Relaxed surfaces of ZnScFe2Ir4 (P4/mmm)

Miller indices refer to the conventional cell with roughly a = 4.3 Å, c = 6.1 Å. A slab's termination, or an adsorbate's site, needn't be the most stable one. Unless it was free, the lattice is the bulk crystal's, which may come from another functional.

A (100) slab (6 Fe, 12 Ir, 3 Sc and 3 Zn atoms, net moment 25.4 μB), relaxed in r2SCAN with the first 8 atoms held:
24
Lattice="4.3187 0 0 0 6.1099 0 0 0 25.6966" pbc="T T F"
Zn 0 0 11.769
Ir 2.159 1.482 11.769
Fe 0 3.055 11.769
Ir 2.159 4.628 11.769
Fe 2.159 0 13.928
Ir 0 1.482 13.928
Sc 2.159 3.055 13.928
Ir 0 4.628 13.928
Zn 0 0 7.311
Fe 0 3.055 7.493
Ir 2.159 1.495 7.556
Ir 2.159 4.615 7.556
Fe 2.159 0 9.574
Ir 0 1.472 9.614
Sc 2.159 3.055 9.609
Ir 0 4.638 9.614
Zn 0 0 15.978
Ir 2.159 1.541 16.124
Fe 0 3.055 16.124
Ir 2.159 4.569 16.124
Ir 0 1.404 18.062
Ir 0 4.706 18.062
Fe 2.159 0 18.227
Sc 2.159 3.055 18.564

A (112) slab (10 Fe, 20 Ir, 5 Sc and 5 Zn atoms, net moment 41.9 μB), relaxed in r2SCAN:
40
Lattice="6.1075 0 0 0 8.639 0 0 0 23.604" pbc="T T F"
Sc 3.054 2.251 7.149
Zn 3.054 6.431 7.35
Fe 0 6.523 7.497
Ir 1.538 0.026 7.591
Ir 4.57 0.026 7.591
Fe 0 2.165 7.56
Ir 1.409 4.349 7.671
Ir 4.699 4.349 7.671
Fe 3.054 0.014 9.612
Ir 1.579 2.201 9.634
Ir 4.529 2.201 9.634
Fe 3.054 4.332 9.578
Ir 1.544 6.455 9.627
Ir 4.564 6.455 9.627
Sc 0 0.017 9.662
Zn 0 4.313 9.77
Ir 1.556 0.052 11.823
Ir 4.551 0.052 11.823
Fe 0 2.162 11.802
Zn 3.054 2.162 11.802
Ir 1.556 4.272 11.781
Ir 4.551 4.272 11.781
Fe 0 6.482 11.802
Sc 3.054 6.482 11.802
Zn 0 0.012 13.834
Sc 0 4.308 13.942
Ir 1.579 2.124 13.97
Ir 4.529 2.124 13.97
Fe 3.054 4.311 13.992
Ir 1.544 6.509 13.977
Ir 4.564 6.509 13.977
Fe 3.054 8.632 14.026
Ir 1.409 8.615 15.933
Ir 4.699 8.615 15.933
Fe 0 2.16 16.044
Ir 1.538 4.298 16.013
Ir 4.57 4.298 16.013
Fe 0 6.44 16.107
Zn 3.054 6.533 16.254
Sc 3.054 2.074 16.455

A (111) slab (16 Fe, 32 Ir, 8 Sc and 8 Zn atoms, net moment 68.6 μB), relaxed in r2SCAN:
64
Lattice="6.1075 0 0 0 13.6612 0 0 0 25.8263" pbc="T T F"
Zn 0 13.49 7.597
Fe 3.054 13.509 7.603
Sc 0 9.446 8.403
Ir 1.6 11.649 8.356
Ir 4.508 11.649 8.356
Sc 3.054 2.98 8.497
Ir 1.36 4.992 8.469
Ir 4.748 4.992 8.469
Fe 3.054 9.577 8.811
Fe 0 2.856 8.888
Ir 1.562 0.837 9.388
Ir 4.545 0.837 9.388
Ir 1.586 7.539 9.407
Ir 4.521 7.539 9.407
Fe 3.054 5.517 10.232
Fe 0 12.351 10.167
Zn 3.054 12.4 10.293
Zn 0 5.633 10.462
Ir 1.462 10.264 10.782
Ir 4.646 10.264 10.782
Ir 1.561 3.479 10.885
Ir 4.547 3.479 10.885
Fe 0 8.163 11.401
Sc 0 1.386 11.52
Fe 3.054 1.404 11.5
Sc 3.054 8.184 11.467
Ir 1.515 12.963 12.245
Ir 4.593 12.963 12.245
Ir 1.575 6.103 12.363
Ir 4.533 6.103 12.363
Fe 3.054 10.92 12.843
Zn 0 10.956 12.858
Fe 0 4.111 12.983
Zn 3.054 4.075 12.968
Ir 1.479 8.928 13.464
Ir 4.628 8.928 13.464
Ir 1.539 2.068 13.581
Ir 4.569 2.068 13.581
Fe 0 13.627 14.327
Sc 3.054 13.645 14.306
Sc 0 6.847 14.359
Fe 3.054 6.868 14.425
Ir 1.493 11.552 14.942
Ir 4.614 11.552 14.942
Ir 1.592 4.767 15.044
Ir 4.515 4.767 15.044
Zn 3.054 9.398 15.364
Zn 0 2.631 15.533
Fe 0 9.514 15.594
Fe 3.054 2.68 15.659
Ir 1.491 0.533 16.438
Ir 4.616 0.533 16.438
Ir 1.467 7.492 16.419
Ir 4.64 7.492 16.419
Fe 3.054 12.175 16.938
Fe 0 5.453 17.016
Sc 0 12.051 17.33
Sc 3.054 5.584 17.423
Ir 1.694 10.039 17.357
Ir 4.413 10.039 17.357
Ir 1.454 3.382 17.47
Ir 4.654 3.382 17.47
Fe 0 1.522 18.223
Zn 3.054 1.541 18.23

A (101) slab (12 Fe, 24 Ir, 6 Sc and 6 Zn atoms, net moment 51.3 μB), relaxed in r2SCAN:
48
Lattice="7.4821 0 0 0 8.6373 0 0 0 25.4799" pbc="T T F"
Zn 3.278 4.36 7.579
Fe 2.62 8.619 7.695
Fe 6.095 6.351 7.765
Ir 0.179 8.499 8.486
Ir 3.804 2.146 8.609
Ir 3.789 6.552 8.643
Sc 1.162 2.371 8.904
Zn 5.111 0.025 8.975
Sc 1.194 6.242 9.021
Ir 5.312 4.324 9.143
Ir 6.236 2.061 10.016
Ir 2.52 0.02 10.136
Ir 2.588 4.324 10.16
Ir 6.174 6.573 10.233
Fe 7.413 4.333 10.892
Fe 0.062 0.005 10.986
Fe 3.732 2.148 11.047
Fe 3.677 6.549 11.136
Ir 1.29 2.197 11.721
Ir 4.975 0.01 11.844
Ir 1.246 6.468 11.828
Ir 4.95 4.405 11.853
Sc 6.24 2.205 12.616
Zn 2.504 0.013 12.736
Zn 2.489 4.331 12.744
Sc 6.235 6.524 12.864
Ir 0.044 0.087 13.627
Ir 0.019 4.329 13.636
Ir 3.747 2.149 13.652
Ir 3.704 6.516 13.759
Fe 1.316 2.231 14.344
Fe 1.261 6.467 14.433
Fe 4.931 4.324 14.494
Fe 5.062 0.015 14.588
Ir 6.302 2.255 15.247
Ir 2.406 0.006 15.32
Ir 2.473 4.338 15.344
Ir 6.24 6.38 15.463
Ir 7.163 0.006 16.337
Sc 3.799 1.924 16.459
Zn 7.364 4.343 16.505
Sc 3.832 6.69 16.576
Ir 1.204 2.233 16.837
Ir 1.189 6.465 16.871
Ir 4.814 4.18 16.994
Fe 6.38 2.032 17.715
Fe 2.373 4.3 17.785
Zn 1.716 0.041 17.901

A (113) slab (14 Fe, 28 Ir, 7 Sc and 7 Zn atoms, net moment 60.4 μB), relaxed in r2SCAN with the first 20 atoms held:
56
Lattice="6.1075 0 0 3.0538 11.0118 0 0 0 26.3753" pbc="T T F"
Ir 1.527 5.482 11.224
Ir 4.581 5.482 11.224
Fe 3.054 7.626 11.686
Sc 6.108 7.626 11.686
Ir 4.581 9.769 12.148
Ir 7.634 9.769 12.148
Zn 3.054 0.85 12.533
Fe 6.108 0.85 12.533
Ir 1.527 2.942 12.919
Ir 4.581 2.942 12.919
Sc 3.054 5.085 13.38
Fe 6.108 5.085 13.38
Ir 4.581 7.229 13.842
Ir 7.634 7.229 13.842
Zn 3.054 9.321 14.228
Fe 6.108 9.321 14.228
Ir 1.527 0.401 14.613
Ir 4.581 0.401 14.613
Fe 3.054 2.545 15.075
Sc 6.108 2.545 15.075
Fe 3.054 8.572 7.556
Zn 6.108 8.628 7.583
Sc 3.054 1.805 7.962
Ir 4.532 10.598 8.012
Ir 7.683 10.598 8.012
Fe 6.108 1.665 8.385
Ir 1.419 3.721 8.9
Ir 4.688 3.721 8.9
Zn 3.054 5.752 8.919
Fe 6.108 5.854 9.095
Ir 4.546 7.854 9.47
Ir 7.669 7.854 9.47
Sc 3.054 10.101 10.044
Fe 6.108 10.145 9.98
Ir 1.583 1.269 10.422
Ir 4.525 1.269 10.422
Fe 3.054 3.387 10.795
Zn 6.108 3.33 10.94
Ir 1.546 4.68 15.532
Ir 4.561 4.68 15.532
Zn 6.108 6.819 15.83
Fe 3.054 6.783 15.957
Ir 4.539 8.897 16.315
Ir 7.676 8.897 16.315
Fe 6.108 0.05 16.77
Sc 3.054 0.098 16.822
Ir 1.507 2.262 17.161
Ir 4.6 2.262 17.161
Fe 6.108 4.267 17.656
Zn 3.054 4.291 17.837
Ir 4.659 6.362 17.85
Ir 7.556 6.362 17.85
Fe 6.108 8.438 18.311
Ir 4.528 10.417 18.703
Ir 7.687 10.417 18.703
Sc 3.054 8.285 18.763
